Relaxed point defects in WO2F2 (Pmc21)

Each is one defect in a periodic cell, named by the atoms that it adds and removes. Nearby atoms may have rearranged, and its site needn't be the most stable one. Unless it was free, the lattice is the bulk crystal's, which may come from another functional.

P in place of one O atom (F20O19PW10, charge +1), loosely relaxed in r2SCAN+rVV10:
50
Lattice="6.4589 0 -7.6695 -6.4589 7.7552 0 6.4589 3.8776 7.6695" pbc="T T T"
O 0.221 7.774 -5.939
F 4.902 0.557 -4.245
P 7.732 2.505 -4.171
F 1.713 4.135 -4.181
F 4.339 3.214 -3.997
O -0.25 5.831 -3.983
F 1.939 7.446 -4.01
W 5.989 4.02 -3.86
W 0.089 7.542 -3.889
F 8.525 2.378 -2.785
O 0.03 7.855 -2.157
O 0.047 3.885 -2.058
O 6.244 3.996 -2.135
O 6.594 7.739 -2.125
F -1.942 3.784 -0.457
F -4.677 7.747 -0.488
F 8.26 3.909 -0.44
F 4.649 7.715 -0.434
F -1.822 7.81 -0.358
F 1.772 7.592 -0.309
O 6.534 2.01 -0.18
F 4.664 3.787 -0.151
O 6.465 9.724 -0.159
O -0.068 1.976 -0.112
F 11.101 3.79 -0.094
O -0.164 5.849 -0.139
O 6.421 5.862 -0.128
F 8.245 7.682 -0.136
W 0.006 0.224 -0.014
F 1.661 3.862 0.014
W -0.177 4.107 -0.005
W 6.482 4.115 0.015
W -0.009 8.019 -0.049
W 6.424 7.98 0.019
O -0.024 7.843 1.705
O -0.418 3.924 1.777
O 6.605 3.934 1.759
O 6.29 7.817 1.767
F 4.648 4.009 3.411
F 1.874 7.938 3.454
O 0.136 5.84 3.588
F -1.762 7.763 3.602
F 8.267 3.926 3.733
O 6.508 5.826 3.7
F 4.573 7.72 3.699
O -0.038 9.699 3.689
W 6.433 3.711 3.834
W 0.081 7.656 3.8
W 6.406 7.57 3.853
O 6.274 3.89 5.574

P in place of one O atom (F20O19PW10, charge +3), loosely relaxed in r2SCAN+rVV10:
50
Lattice="6.4589 0 -7.6695 -6.4589 7.7552 0 6.4589 3.8776 7.6695" pbc="T T T"
P 0.854 7.159 -6.472
F -1.437 7.884 -4.748
O 6.657 1.941 -4.072
W 6.469 3.68 -4.117
F 1.795 3.973 -4.012
O 0.024 5.808 -3.88
O 6.31 5.821 -3.896
F 4.661 3.794 -3.795
W 0.109 7.547 -3.784
F 1.936 7.765 -3.748
O 6.525 3.826 -2.053
O -0.263 7.844 -2.085
O -0.094 3.877 -2.046
O 6.286 7.855 -2.032
F 10.703 3.623 -0.539
F 1.783 7.75 -0.498
O -0.463 1.972 -0.267
W 6.395 3.826 -0.295
F 8.119 8.057 -0.294
F 4.57 3.989 -0.196
W -0.155 4.064 -0.172
O 0.003 5.84 -0.191
O 6.302 5.9 -0.175
O 6.469 1.984 -0.104
F 1.623 3.59 -0.093
F -1.989 4.015 -0.133
F -1.812 7.76 -0.059
F 4.598 8.151 -0.14
F 8.171 4.159 0.048
W 6.354 7.649 0.01
W 0.021 7.854 0.015
O 6.428 10.029 0.269
F -4.111 6.887 0.889
O -0.134 3.906 1.746
O 6.278 3.892 1.745
O 0.201 7.699 1.735
O 6.462 7.735 1.788
F -1.734 8.005 3.379
W 6.588 3.657 3.476
F 8.383 4.044 3.475
F 4.641 7.843 3.58
O 0.201 9.675 3.582
F 1.787 4.13 3.691
O 6.471 5.811 3.706
W 6.443 7.542 3.789
F 1.814 7.685 3.752
W -0.016 7.568 3.892
F 4.847 3.869 4.102
O 6.92 3.886 5.578
W 6.003 4.11 7.049

P in place of one O atom (F20O19PW10, atomic moments summing to 0.9 μB), loosely relaxed in r2SCAN+rVV10:
50
Lattice="6.4589 0 -7.6695 -6.4589 7.7552 0 6.4589 3.8776 7.6695" pbc="T T T"
O 0.22 7.789 -5.946
F 4.91 0.587 -4.226
P 7.745 2.488 -4.156
F 1.715 4.152 -4.191
F 4.342 3.302 -4.035
O -0.262 5.843 -4.023
F 1.956 7.408 -4.031
W 6.026 4.048 -3.879
W 0.106 7.559 -3.911
F 8.531 2.385 -2.762
O 0.064 7.838 -2.171
O 0.021 3.914 -2.094
O 6.21 3.96 -2.119
O 6.561 7.739 -2.084
F -4.643 7.739 -0.459
F -1.932 3.767 -0.434
F 8.232 3.89 -0.428
F 4.615 7.729 -0.406
F -1.827 7.784 -0.37
F 1.793 7.591 -0.277
O 6.515 1.964 -0.182
O -0.032 1.999 -0.094
F 4.612 3.735 -0.129
F 11.108 3.818 -0.104
O 6.373 5.816 -0.113
O -0.149 5.861 -0.139
F 8.241 7.647 -0.14
O 6.468 9.727 -0.143
W 0.023 0.23 -0.044
F 1.695 3.89 -0.042
W -0.152 4.087 -0.025
W 6.438 4.065 -0.002
W -0.009 7.955 -0.04
W 6.417 7.973 -0.033
O -0.031 7.829 1.733
O 6.297 7.786 1.736
O 6.565 3.863 1.756
O -0.369 3.966 1.779
F 4.635 4.02 3.451
F 1.877 7.958 3.49
O 0.149 5.853 3.64
F -1.783 7.763 3.611
F 8.277 3.934 3.7
O 6.511 5.836 3.699
F 4.558 7.719 3.663
W 6.438 3.743 3.821
W 6.398 7.593 3.811
W 0.067 7.701 3.795
O -0.042 9.712 3.763
O 6.314 3.932 5.59

P in place of one O atom (F20O19PW10, charge +2, atomic moments summing to 0.9 μB), loosely relaxed in r2SCAN+rVV10:
50
Lattice="6.4589 0 -7.6695 -6.4589 7.7552 0 6.4589 3.8776 7.6695" pbc="T T T"
F 1.392 7.832 -4.828
F 1.798 4.03 -4.204
O 6.282 1.938 -4.091
W 6.424 3.693 -4.142
F 4.626 4.087 -4.007
O -0.086 5.807 -3.887
W -0.126 7.559 -3.792
F -1.947 7.808 -3.673
O 6.355 3.791 -2.074
O 0.194 3.885 -2.075
O 0.346 7.819 -2.118
O 6.484 7.905 -2.036
W 0.489 0.212 -0.566
F -1.645 7.852 -0.472
F -4.23 7.425 -0.388
W 6.523 3.746 -0.319
F 8.321 4.155 -0.275
F 4.657 8.085 -0.273
O 0.525 1.956 -0.231
F -1.577 3.568 -0.154
W 0.208 4.021 -0.217
O 0.058 5.846 -0.168
O 6.429 5.885 -0.213
F 2.036 4.015 -0.073
F 1.964 7.719 -0.095
F 8.202 8.075 -0.136
O 0.184 9.715 -0.102
F 4.726 3.949 0.046
W 6.423 7.62 -0.022
W 0.13 7.756 0.012
O 6.415 10.025 0.304
F 4.033 10.823 0.805
P 5.522 11.042 1.186
O 6.674 3.913 1.719
O 0.111 3.936 1.764
O -0.045 7.729 1.768
O 6.332 7.695 1.767
W 6.4 3.719 3.455
F 4.587 4.038 3.496
F 1.781 7.95 3.544
F -1.833 7.788 3.626
O -0.111 9.725 3.586
O 6.476 5.806 3.699
O 0.06 5.849 3.8
W 6.468 7.567 3.757
F 4.639 7.802 3.768
F 1.774 3.864 3.863
W -0.008 7.606 3.864
F 8.154 3.92 4.063
O 6.096 3.888 5.603
